Relaxed structures from a DFT study of MoOCl4 adsorbed on α-quartz SiO2(0001) with 9.7 geminal silanols per nm²

They can include metastable forms and reference structures, such as a clean host or a free molecule. Learned potentials proposed many of the starting structures, and made any amorphous part.

A slab (Cl4H28MoO85Si35), relaxed in r2SCAN+rVV10 with the first 56 atoms held:
153
Lattice="12.8783 0 0 -6.4392 11.153 0 0 0 30" pbc="T T F"
O 4.898 0.035 5
H 0.004 0.703 5.009
O 0.299 1.628 5
H 8.283 2.296 5.009
O 8.578 3.221 5
H 3.683 3.89 5.009
O 3.978 4.815 5
H -0.916 5.483 5.009
O -0.621 6.408 5
H 7.363 7.076 5.009
O 7.658 8.001 5
H 2.764 8.669 5.009
O 3.058 9.595 5
H -1.836 10.263 5.009
H 6.634 0.006 5.192
H 2.035 1.599 5.192
H 10.314 3.192 5.192
H 5.714 4.786 5.192
H 1.115 6.379 5.192
H -3.485 7.972 5.192
H 4.794 9.565 5.192
O 7.541 0.274 5.441
O 2.942 1.867 5.441
O -1.658 3.46 5.441
O 6.621 5.053 5.441
O 2.022 6.647 5.441
O -2.578 8.24 5.441
O 5.701 9.833 5.441
Si 4.106 0.968 6.098
Si -0.493 2.562 6.098
Si 7.786 4.155 6.098
Si 3.187 5.748 6.098
Si -1.413 7.341 6.098
Si 6.866 8.935 6.098
Si 2.267 10.528 6.098
O 9.677 0.513 6.697
O 5.077 2.107 6.697
O 0.478 3.7 6.697
O 8.757 5.293 6.697
O 4.157 6.887 6.697
O -0.442 8.48 6.697
O -5.042 10.073 6.697
O -0.869 1.538 7.291
O 7.41 3.131 7.291
O 2.81 4.724 7.291
O -1.789 6.317 7.291
O 6.49 7.911 7.291
O 1.891 9.504 7.291
O -2.709 11.097 7.291
Si 10.744 0.739 7.89
Si 6.144 2.333 7.89
Si 1.545 3.926 7.89
Si -3.054 5.519 7.89
Si 5.224 7.113 7.89
Si 0.625 8.706 7.89
Si -3.974 10.299 7.89
O 6.592 0.911 8.501
O 2.026 2.506 8.478
O 10.293 4.097 8.484
O 5.708 5.698 8.487
O 1.104 7.284 8.473
O -3.496 8.882 8.488
O 4.78 10.471 8.48
O 10.065 1.571 9.095
O 5.467 3.172 9.093
O 0.872 4.761 9.097
O 9.146 6.353 9.095
O 4.54 7.946 9.094
O -0.052 9.539 9.1
O -4.653 11.136 9.095
Si 1.754 1.479 9.695
Si 10.021 3.066 9.698
Si 5.431 4.665 9.697
Si 0.834 6.259 9.691
Si -3.765 7.847 9.699
Si 4.502 9.441 9.693
Si -0.103 11.03 9.717
O 4.893 0.063 10.426
O 0.304 1.706 10.366
O 8.566 3.268 10.368
O 3.976 4.88 10.362
O -0.619 6.471 10.358
O 7.659 8.06 10.371
O 3.052 9.657 10.367
O 7.49 0.123 10.824
O 2.898 1.713 10.812
O -1.719 3.304 10.819
O 6.566 4.891 10.828
O 1.977 6.509 10.808
O -2.625 8.074 10.821
O 5.644 9.675 10.813
Si 4.165 1.016 11.518
Si -0.407 2.642 11.477
Si 7.861 4.199 11.489
Si 3.275 5.825 11.47
Si -1.324 7.393 11.486
Si 6.941 8.995 11.476
Si 2.354 10.598 11.483
O 9.866 0.539 11.985
O 5.237 2.1 12.036
O 0.64 3.764 11.974
O 8.936 5.286 11.999
O 4.349 6.908 11.986
O -0.254 8.482 12
O -4.878 10.107 11.982
O 3.665 0.213 12.834
O -0.835 1.795 12.785
O 7.417 3.359 12.796
O 2.819 4.987 12.775
O -1.755 6.52 12.775
O 6.51 8.164 12.792
O 1.912 9.761 12.793
Si 10.808 0.871 13.266
Si 6.169 2.467 13.311
Si 1.556 4.11 13.266
Si -3.001 5.619 13.275
Si 5.264 7.255 13.282
Si 0.666 8.853 13.284
Si -3.908 10.305 13.264
O -3.03 9.041 13.752
O 5.136 10.748 13.906
O 6.907 1.225 14.034
O 2.283 2.829 13.952
O -2.251 4.365 13.969
O 6.009 6.005 13.986
O 1.417 7.606 13.994
H -3.444 8.225 14.106
H 6.498 0.357 14.225
H 10.222 3.505 14.194
H 5.6 5.139 14.187
H 0.996 6.751 14.207
H 4.709 9.901 14.152
H 8.943 1.537 14.319
O 9.897 1.726 14.32
H 4.31 3.195 14.322
O 5.262 3.394 14.311
H -0.313 4.781 14.291
O 0.642 4.977 14.306
H 8.027 6.356 14.313
O 8.987 6.514 14.316
H 3.386 7.959 14.286
O 4.341 8.15 14.294
H -1.211 9.538 14.266
O -0.258 9.744 14.296
H -5.862 10.82 14.261
O -4.907 10.788 14.492
H 1.798 2.328 14.626
Cl 3.668 0.89 16.251
Cl 0.529 1.777 16.383
Cl 6.193 9.835 16.836
Cl -3.594 8.991 16.861
Mo -4.711 10.989 16.949
O 1.816 0.129 18.571

A slab (Cl4H28MoO85Si35), relaxed in r2SCAN+rVV10 with the first 56 atoms held:
153
Lattice="12.8783 0 0 -6.4392 11.153 0 0 0 30" pbc="T T F"
O 4.898 0.035 5
H 0.004 0.703 5.009
O 0.299 1.628 5
H 8.283 2.296 5.009
O 8.578 3.221 5
H 3.683 3.89 5.009
O 3.978 4.815 5
H -0.916 5.483 5.009
O -0.621 6.408 5
H 7.363 7.076 5.009
O 7.658 8.001 5
H 2.764 8.669 5.009
O 3.058 9.595 5
H -1.836 10.263 5.009
H 6.634 0.006 5.192
H 2.035 1.599 5.192
H 10.314 3.192 5.192
H 5.714 4.786 5.192
H 1.115 6.379 5.192
H -3.485 7.972 5.192
H 4.794 9.565 5.192
O 7.541 0.274 5.441
O 2.942 1.867 5.441
O -1.658 3.46 5.441
O 6.621 5.053 5.441
O 2.022 6.647 5.441
O -2.578 8.24 5.441
O 5.701 9.833 5.441
Si 4.106 0.968 6.098
Si -0.493 2.562 6.098
Si 7.786 4.155 6.098
Si 3.187 5.748 6.098
Si -1.413 7.341 6.098
Si 6.866 8.935 6.098
Si 2.267 10.528 6.098
O 9.677 0.513 6.697
O 5.077 2.107 6.697
O 0.478 3.7 6.697
O 8.757 5.293 6.697
O 4.157 6.887 6.697
O -0.442 8.48 6.697
O -5.042 10.073 6.697
O -0.869 1.538 7.291
O 7.41 3.131 7.291
O 2.81 4.724 7.291
O -1.789 6.317 7.291
O 6.49 7.911 7.291
O 1.891 9.504 7.291
O -2.709 11.097 7.291
Si 10.744 0.739 7.89
Si 6.144 2.333 7.89
Si 1.545 3.926 7.89
Si -3.054 5.519 7.89
Si 5.224 7.113 7.89
Si 0.625 8.706 7.89
Si -3.974 10.299 7.89
O 6.627 0.918 8.487
O 2.023 2.504 8.473
O 10.302 4.101 8.487
O 5.698 5.691 8.479
O 1.072 7.284 8.501
O -3.495 8.879 8.478
O 4.773 10.47 8.484
O 10.066 1.573 9.095
O 5.461 3.166 9.094
O 0.868 4.759 9.101
O 9.146 6.356 9.095
O 4.546 7.945 9.096
O -0.051 9.545 9.094
O -4.646 11.134 9.097
Si 1.756 1.479 9.692
Si 10.035 3.067 9.7
Si 5.423 4.662 9.693
Si 0.819 6.25 9.718
Si -3.763 7.852 9.696
Si 4.504 9.439 9.699
Si -0.086 11.038 9.698
O 4.899 0.099 10.367
O 0.304 1.69 10.362
O 8.582 3.28 10.375
O 3.975 4.876 10.371
O -0.623 6.435 10.431
O 7.666 8.077 10.371
O 3.05 9.641 10.373
O 7.49 0.112 10.826
O 2.901 1.73 10.806
O -1.701 3.295 10.819
O 6.567 4.897 10.811
O 1.975 6.498 10.822
O -2.616 8.088 10.809
O 5.645 9.679 10.817
Si 4.197 1.046 11.472
Si -0.402 2.615 11.486
Si 7.863 4.218 11.477
Si 3.276 5.82 11.484
Si -1.351 7.391 11.519
Si 6.955 9.016 11.478
Si 2.345 10.574 11.491
O 9.857 0.51 12
O 5.271 2.13 11.987
O 0.669 3.705 12
O 8.921 5.331 11.983
O 4.349 6.915 11.985
O -0.28 8.476 12.037
O -4.876 10.137 11.975
O 3.739 0.211 12.779
O -0.835 1.744 12.777
O 7.431 3.388 12.794
O 2.832 4.987 12.795
O -1.855 6.593 12.836
O 6.524 8.174 12.788
O 1.898 9.738 12.799
Si 10.797 0.845 13.277
Si 6.184 2.479 13.284
Si 1.587 4.077 13.285
Si -2.988 5.529 13.265
Si 5.289 7.248 13.267
Si 0.651 8.844 13.313
Si -3.965 10.49 13.27
O -2.109 4.265 13.751
O 6.057 5.973 13.908
O 6.929 1.231 13.99
O 2.338 2.831 13.996
O 1.391 7.601 14.034
O -3.243 9.213 13.966
O 5.108 10.744 13.972
H 10.356 3.45 14.105
H 6.52 0.365 14.192
H 1.917 1.976 14.207
H 5.63 5.126 14.154
H 0.982 6.732 14.225
H 4.703 9.884 14.196
H 0.601 0.013 14.284
O 1.555 0.209 14.301
H 8.945 1.581 14.314
O 9.905 1.74 14.316
H 4.304 3.184 14.284
O 5.26 3.375 14.293
H -0.291 4.761 14.266
O 0.661 4.969 14.296
H 7.937 6.045 14.26
H 3.422 7.913 14.319
O 4.377 8.103 14.321
H -1.206 9.568 14.332
O -0.255 9.768 14.315
O 8.892 6.012 14.493
H -3.732 8.713 14.638
Cl -1.869 7.287 16.267
Cl 7.86 8.141 16.379
Cl 7.115 5.037 16.829
Cl 10.215 4.228 16.867
Mo 9.076 6.213 16.952
O -3.727 6.505 18.575

A slab (Cl4H28MoO85Si35), relaxed in r2SCAN+rVV10 with the first 56 atoms held:
153
Lattice="12.8783 0 0 -6.4392 11.153 0 0 0 30" pbc="T T F"
O 4.898 0.035 5
H 0.004 0.703 5.009
O 0.299 1.628 5
H 8.283 2.296 5.009
O 8.578 3.221 5
H 3.683 3.89 5.009
O 3.978 4.815 5
H -0.916 5.483 5.009
O -0.621 6.408 5
H 7.363 7.076 5.009
O 7.658 8.001 5
H 2.764 8.669 5.009
O 3.058 9.595 5
H -1.836 10.263 5.009
H 6.634 0.006 5.192
H 2.035 1.599 5.192
H 10.314 3.192 5.192
H 5.714 4.786 5.192
H 1.115 6.379 5.192
H -3.485 7.972 5.192
H 4.794 9.565 5.192
O 7.541 0.274 5.441
O 2.942 1.867 5.441
O -1.658 3.46 5.441
O 6.621 5.053 5.441
O 2.022 6.647 5.441
O -2.578 8.24 5.441
O 5.701 9.833 5.441
Si 4.106 0.968 6.098
Si -0.493 2.562 6.098
Si 7.786 4.155 6.098
Si 3.187 5.748 6.098
Si -1.413 7.341 6.098
Si 6.866 8.935 6.098
Si 2.267 10.528 6.098
O 9.677 0.513 6.697
O 5.077 2.107 6.697
O 0.478 3.7 6.697
O 8.757 5.293 6.697
O 4.157 6.887 6.697
O -0.442 8.48 6.697
O -5.042 10.073 6.697
O -0.869 1.538 7.291
O 7.41 3.131 7.291
O 2.81 4.724 7.291
O -1.789 6.317 7.291
O 6.49 7.911 7.291
O 1.891 9.504 7.291
O -2.709 11.097 7.291
Si 10.744 0.739 7.89
Si 6.144 2.333 7.89
Si 1.545 3.926 7.89
Si -3.054 5.519 7.89
Si 5.224 7.113 7.89
Si 0.625 8.706 7.89
Si -3.974 10.299 7.89
O 6.623 0.911 8.473
O 2.022 2.508 8.488
O 10.298 4.097 8.48
O 5.672 5.691 8.501
O 1.105 7.286 8.478
O -3.505 8.877 8.484
O 4.789 10.477 8.487
O 10.061 1.572 9.094
O 5.467 3.166 9.1
O 0.866 4.763 9.095
O 9.146 6.351 9.096
O 4.547 7.952 9.094
O -0.047 9.541 9.097
O -4.653 11.133 9.095
Si 1.755 1.474 9.7
Si 10.022 3.068 9.693
Si 5.417 4.657 9.718
Si 0.835 6.259 9.696
Si -3.776 7.846 9.698
Si 4.512 9.444 9.698
Si -0.085 11.039 9.692
O 4.902 0.098 10.36
O 0.302 1.687 10.374
O 8.573 3.283 10.369
O 3.974 4.843 10.428
O -0.615 6.484 10.368
O 7.648 8.047 10.37
O 3.057 9.66 10.364
O 7.499 0.137 10.807
O 2.897 1.702 10.82
O -1.714 3.303 10.812
O 6.572 4.903 10.823
O 1.981 6.494 10.811
O -2.636 8.086 10.819
O 5.648 9.67 10.827
Si 4.196 1.02 11.486
Si -0.417 2.624 11.477
Si 7.874 4.225 11.483
Si 3.247 5.796 11.519
Si -1.325 7.422 11.478
Si 6.943 8.979 11.49
Si 2.356 10.605 11.471
O 9.87 0.536 11.987
O 5.267 2.11 12
O 0.641 3.736 11.984
O 8.947 5.32 11.986
O 4.319 6.881 12.036
O -0.277 8.542 11.976
O -4.861 10.066 11.999
O 3.765 0.148 12.776
O -0.848 1.793 12.794
O 7.431 3.39 12.794
O 2.744 4.996 12.835
O -1.755 6.577 12.787
O 6.498 8.14 12.797
O 1.898 9.771 12.777
Si 10.783 0.884 13.284
Si 6.186 2.481 13.285
Si 1.612 3.933 13.266
Si -2.99 5.652 13.267
Si 5.25 7.248 13.312
Si 0.637 8.892 13.269
Si -3.921 10.401 13.276
O 2.491 2.669 13.751
O -2.223 4.377 13.908
O 6.936 1.235 13.995
O 5.989 6.005 14.034
O 1.364 7.615 13.961
O -3.171 9.148 13.973
O 5.089 10.787 13.987
H 2.077 1.853 14.105
H 6.515 0.379 14.208
H 10.229 3.531 14.154
H 5.58 5.137 14.225
H -3.578 8.288 14.196
H 4.68 9.921 14.189
O 1.626 0.145 14.313
H 8.905 1.588 14.286
O 9.86 1.779 14.295
H 4.309 3.166 14.266
O 5.261 3.373 14.296
H -0.341 4.449 14.263
H 8.022 6.318 14.318
O 8.976 6.508 14.321
H 3.392 7.974 14.325
O 4.344 8.174 14.313
H -1.236 9.564 14.288
O -0.281 9.76 14.305
H -5.773 11.139 14.311
O 0.614 4.415 14.495
H 0.88 7.117 14.637
Cl 2.757 5.658 16.253
Cl -0.379 6.558 16.394
Cl -1.166 3.466 16.842
Cl 1.921 2.608 16.861
Mo 0.814 4.611 16.953
O 0.907 4.901 18.576

A slab (Cl4H28MoO85Si35), relaxed in r2SCAN+rVV10 with the first 56 atoms held:
153
Lattice="12.8783 0 0 -6.4392 11.153 0 0 0 30" pbc="T T F"
O 4.898 0.035 5
H 0.004 0.703 5.009
O 0.299 1.628 5
H 8.283 2.296 5.009
O 8.578 3.221 5
H 3.683 3.89 5.009
O 3.978 4.815 5
H -0.916 5.483 5.009
O -0.621 6.408 5
H 7.363 7.076 5.009
O 7.658 8.001 5
H 2.764 8.669 5.009
O 3.058 9.595 5
H -1.836 10.263 5.009
H 6.634 0.006 5.192
H 2.035 1.599 5.192
H 10.314 3.192 5.192
H 5.714 4.786 5.192
H 1.115 6.379 5.192
H -3.485 7.972 5.192
H 4.794 9.565 5.192
O 7.541 0.274 5.441
O 2.942 1.867 5.441
O -1.658 3.46 5.441
O 6.621 5.053 5.441
O 2.022 6.647 5.441
O -2.578 8.24 5.441
O 5.701 9.833 5.441
Si 4.106 0.968 6.098
Si -0.493 2.562 6.098
Si 7.786 4.155 6.098
Si 3.187 5.748 6.098
Si -1.413 7.341 6.098
Si 6.866 8.935 6.098
Si 2.267 10.528 6.098
O 9.677 0.513 6.697
O 5.077 2.107 6.697
O 0.478 3.7 6.697
O 8.757 5.293 6.697
O 4.157 6.887 6.697
O -0.442 8.48 6.697
O -5.042 10.073 6.697
O -0.869 1.538 7.291
O 7.41 3.131 7.291
O 2.81 4.724 7.291
O -1.789 6.317 7.291
O 6.49 7.911 7.291
O 1.891 9.504 7.291
O -2.709 11.097 7.291
Si 10.744 0.739 7.89
Si 6.144 2.333 7.89
Si 1.545 3.926 7.89
Si -3.054 5.519 7.89
Si 5.224 7.113 7.89
Si 0.625 8.706 7.89
Si -3.974 10.299 7.89
O 6.642 0.91 8.458
O 1.995 2.5 8.492
O 10.301 4.117 8.532
O 5.685 5.685 8.474
O 1.093 7.283 8.478
O -3.494 8.875 8.459
O 4.777 10.476 8.496
O 10.059 1.581 9.088
O 5.479 3.16 9.104
O 0.864 4.76 9.096
O 9.135 6.365 9.088
O 4.564 7.949 9.103
O -0.062 9.538 9.089
O -4.648 11.124 9.104
Si 1.732 1.466 9.707
Si 10.028 3.061 9.729
Si 5.433 4.66 9.697
Si 0.827 6.256 9.695
Si -3.766 7.862 9.685
Si 4.511 9.442 9.709
Si -0.092 11.04 9.671
O 4.888 0.136 10.306
O 0.281 1.638 10.395
O 8.576 3.269 10.412
O 3.975 4.839 10.37
O -0.617 6.468 10.387
O 7.677 8.11 10.38
O 3.045 9.624 10.367
O 7.475 0.106 10.806
O 2.87 1.716 10.827
O 6.59 4.927 10.794
O 1.984 6.494 10.796
O -2.613 8.115 10.787
O 5.646 9.691 10.839
O -1.719 3.239 10.876
Si 4.197 1.048 11.445
Si -0.434 2.526 11.542
Si 7.867 4.238 11.498
Si 3.265 5.79 11.469
Si -1.325 7.439 11.471
Si 6.961 9.03 11.5
Si 2.324 10.561 11.47
O 9.844 0.491 11.966
O 5.24 2.161 11.959
O 8.956 5.313 12.009
O 4.361 6.864 11.957
O -0.259 8.536 11.971
O 0.627 3.608 12.083
O -4.881 10.132 12.061
O 3.807 0.163 12.735
O -0.895 1.633 12.823
O 7.354 3.457 12.814
O 2.778 4.98 12.776
O -1.795 6.651 12.797
O 6.504 8.166 12.787
O 1.883 9.761 12.797
Si 10.589 0.977 13.311
Si 6.109 2.535 13.276
Si 1.557 4.072 13.327
Si -3.026 5.732 13.297
Si 5.229 7.292 13.255
Si 0.632 8.865 13.288
Si -3.879 10.461 13.298
O 6.863 1.294 13.991
O 9.686 2.123 14.025
O 1.37 7.606 13.982
O -3.193 9.188 14.012
O 2.35 2.887 14.088
O -2.259 4.539 14.067
O 5.908 6.078 14.074
O 4.263 8.279 14.132
H 6.475 0.42 14.191
H 8.752 1.887 14.177
H 10.201 3.654 14.178
H 5.511 5.195 14.212
H 0.966 6.736 14.181
H 3.322 8.03 14.185
H -3.61 8.312 14.166
H 4.343 9.981 14.194
H 1.996 1.989 14.273
H 4.214 3.218 14.283
O 5.17 3.424 14.271
H -0.328 4.811 14.304
O 0.63 5 14.302
H 7.947 6.434 14.281
O 8.898 6.637 14.272
H -1.231 9.553 14.32
O -0.28 9.763 14.302
O 1.808 0.299 14.354
O 4.373 10.945 14.42
H -5.272 11.068 14.974
Cl -0.523 1.753 16.209
Cl 6.459 9.692 16.282
Cl 9.248 1.245 16.942
Cl 3.329 9.249 16.889
Mo 4.682 11.089 16.94
O 5.054 11.14 18.547
